Relaxed surfaces of Li2InAlTe4 (C2)

Miller indices refer to the conventional cell with roughly a = 13.8 Å, b = 6.4 Å, c = 12.8 Å, beta = 117.7°. A slab's termination, or an adsorbate's site, needn't be the most stable one. Unless it was free, the lattice is the bulk crystal's, which may come from another functional.

A (001) slab (2 Al, 2 In, 4 Li and 8 Te atoms), relaxed in r2SCAN+rVV10 with the first 6 atoms held:
16
Lattice="6.3984 0 0 3.1992 6.8607 0 0 0 24.944" pbc="T T F"
Te 7.809 3.88 10.623
Al 6.355 1.783 11.294
Te 4.748 6.638 11.929
Li 3.209 4.463 12.647
Te 4.826 2.346 13.341
Li 3.186 0.281 14.076
Te 5.214 5.309 7.63
Li 0.119 0.219 7.675
Li 3.522 3.598 8.871
Te 4.688 1.144 9.351
Al 6.271 5.928 9.873
Te 7.95 5.022 14.755
In 6.449 2.772 15.611
In 3.692 5.39 16.412
Te 1.88 0.872 16.482
Te 4.812 3.34 17.771

A (001) slab (2 Al, 2 In, 4 Li and 8 Te atoms), relaxed in r2SCAN+rVV10 with the first 6 atoms held:
16
Lattice="6.3984 0 0 3.1992 6.8607 0 0 0 24.9639" pbc="T T F"
Li 3.209 4.463 10.499
Te 4.826 2.346 11.193
Li 3.186 0.281 11.929
Te 8.058 5.116 12.666
In 6.435 2.976 13.395
Te 1.734 0.9 14.146
Te 4.777 1.225 7.158
Te 7.897 3.914 8.308
Al 6.796 6.227 8.412
Al 6.353 1.928 9.099
Te 4.687 6.685 9.8
In 3.134 5.76 14.963
Te 4.795 3.553 15.584
Li 3.539 1.224 16.166
Li 6.556 4.629 17.229
Te 8.439 6.404 17.387

A (11-2) slab (6 Al, 6 In, 12 Li and 24 Te atoms), relaxed in r2SCAN+rVV10 with the first 16 atoms held:
48
Lattice="7.57 0 0 -3.2406 14.5278 0 0 0 25.8863" pbc="T T F"
Te 2.92 6.251 11.697
Li 0.566 1.887 11.771
Te 5.572 2.845 11.791
Al 5.436 5.458 11.78
Li 2.689 9.003 11.897
Te 0.087 9.901 11.909
In -0.023 12.699 11.879
Te -2.621 13.698 11.926
Li 1.633 5.536 14.042
Te -0.99 6.394 13.964
In 4.321 1.871 14.098
Te 1.695 2.794 14.085
Al -1.07 9.021 14.084
Li 3.774 12.626 14.135
Te 4.009 9.889 14.153
Te 1.231 13.614 14.189
Te 5.584 2.65 6.944
Te -0.09 9.897 6.927
Te -2.656 13.744 7.222
Te 2.665 6.197 7.3
Li -0.158 12.519 7.55
Li 5.301 5.243 7.635
Al 0.103 1.683 7.835
In 2.169 8.869 7.849
Li 4.477 1.958 9.364
Li -0.991 9.117 9.41
Te 1.809 2.738 9.478
Al 1.642 5.373 9.552
Te 3.964 9.953 9.643
In 3.777 12.748 9.573
Te 1.168 13.718 9.576
Te -0.817 6.326 9.675
Te 0.237 9.907 16.183
Te 2.925 6.427 16.292
Al 2.727 9.044 16.296
In 0.525 1.788 16.428
Te 5.522 2.861 16.414
Te -2.552 13.504 16.448
Li 5.563 5.636 16.505
Li 0.096 12.686 16.577
Al 3.266 12.465 18.031
In 1.173 5.328 18.139
Li -1.225 8.935 18.274
Li 4.205 1.553 18.38
Te 3.722 9.963 18.532
Te 1.682 2.687 18.803
Te -1.109 6.35 19.013
Te 1.208 13.451 18.969

A (110) slab (4 Al, 4 In, 8 Li and 16 Te atoms), relaxed in r2SCAN+rVV10 with the first 12 atoms held:
32
Lattice="7.57 0 0 2.1676 11.6182 0 0 0 24.9914" pbc="T T F"
Li 6.478 8.255 10.688
Li 1.633 2.628 10.766
Te 6.58 3.226 11.386
Te 3.935 8.832 11.493
Li 2.689 6.472 12.124
Li 5.432 0.853 12.16
Te 7.656 7.026 12.831
Te 2.868 1.439 12.919
Al 6.5 4.779 13.509
In 3.785 10.648 13.605
Te 4.009 5.269 14.228
Te 8.729 11.237 14.317
Te 2.891 8.339 7.159
Te 5.74 2.764 7.255
Te 1.629 1.001 8.433
Te 6.727 6.638 8.421
In 4.344 0.825 8.54
Al 1.718 6.542 8.482
Al 5.596 4.414 9.239
In 2.828 10.144 9.271
Te 3.024 4.856 9.912
Te 7.739 10.608 10.154
Al 2.794 3.039 15.005
In 7.681 8.725 15.087
Te 7.784 3.587 15.467
Te 5.001 9.34 15.77
Li 6.027 1.584 16.135
Li 3.435 7.149 16.151
Te 3.721 2.382 17.298
Li 8.023 5.496 17.294
Li 5.13 11.514 17.261
Te 8.801 7.963 17.463

A (210) slab (10 Al, 10 In, 20 Li and 40 Te atoms), relaxed in r2SCAN+rVV10 with the first 16 atoms held:
80
Lattice="12.8128 0 0 6.3836 17.6433 0 0 0 23.3721" pbc="T T F"
Te 12.79 14.3 11.575
Te 12.733 0.882 11.741
Te 6.534 0.975 11.679
Al 8.029 3.149 11.656
Te 6.479 5.257 11.655
Li 8.078 7.497 11.667
Li 14.329 7.598 11.74
Te 12.663 9.78 11.661
Li 8.059 11.925 11.651
In 8.014 16.321 11.708
Al 14.36 16.417 11.694
In 1.561 3.13 11.752
Te 12.718 5.387 11.791
Te 6.463 9.713 11.751
Li 14.31 11.992 11.756
Te 6.384 14.065 11.797
Te 12.573 0.961 6.913
Te 6.335 1.383 6.967
Te 12.679 5.431 7.021
Te 6.077 14.234 7.004
Te 6.627 5.564 7.088
Te 12.469 14.418 7.099
Te 6.399 9.78 7.208
Te 12.6 9.949 7.303
Li 14.068 12.331 7.542
Li 7.619 16.381 7.528
Li 7.746 12.233 7.583
Li 13.96 16.625 7.602
In 1.107 3.052 7.793
Al 7.607 3.279 7.886
Al 7.685 7.721 7.976
In 13.934 7.653 7.977
Li 4.967 0.928 9.337
Li 11.279 0.923 9.344
Li 4.924 5.329 9.348
Al 11.307 14.326 9.337
In 17.658 14.276 9.406
Te 9.645 16.378 9.433
Te 3.248 3.169 9.502
Te 9.584 3.232 9.525
Li 11.228 5.415 9.453
Te 9.735 7.756 9.492
In 4.778 9.904 9.515
Al 11.161 10.022 9.492
Te 9.713 12.162 9.502
Te 3.281 7.504 9.628
Te 15.892 12.055 9.55
Te 15.91 16.49 9.589
Te 9.576 3.176 13.777
Al 11.174 9.575 13.836
Te 9.765 11.82 13.778
Te 15.896 16.291 13.838
Te 3.132 7.312 13.916
Te 9.677 7.461 13.855
Te 16.053 11.911 13.912
Li 11.309 14.087 13.924
Te 3.196 2.958 14.013
Al 11.212 5.263 13.993
In 4.771 9.499 13.99
Te 9.707 16.29 13.953
Li 5.021 0.896 14.057
Li 11.208 0.965 14.101
In 4.971 5.139 14.089
Li 17.632 14.166 14.073
Al 13.974 11.84 15.364
In 7.637 11.804 15.493
Al 13.943 16.251 15.509
In 7.541 16.429 15.626
Li 7.705 2.925 15.842
Li 13.915 3.065 15.833
Li 13.99 7.221 15.821
Li 7.832 7.213 15.874
Te 12.685 9.719 15.992
Te 12.319 5.191 16.26
Te 6.33 9.551 16.318
Te 12.893 13.977 16.269
Te 6.383 0.552 16.449
Te 6.374 14.028 16.436
Te 12.53 0.811 16.515
Te 6.258 5.138 16.458
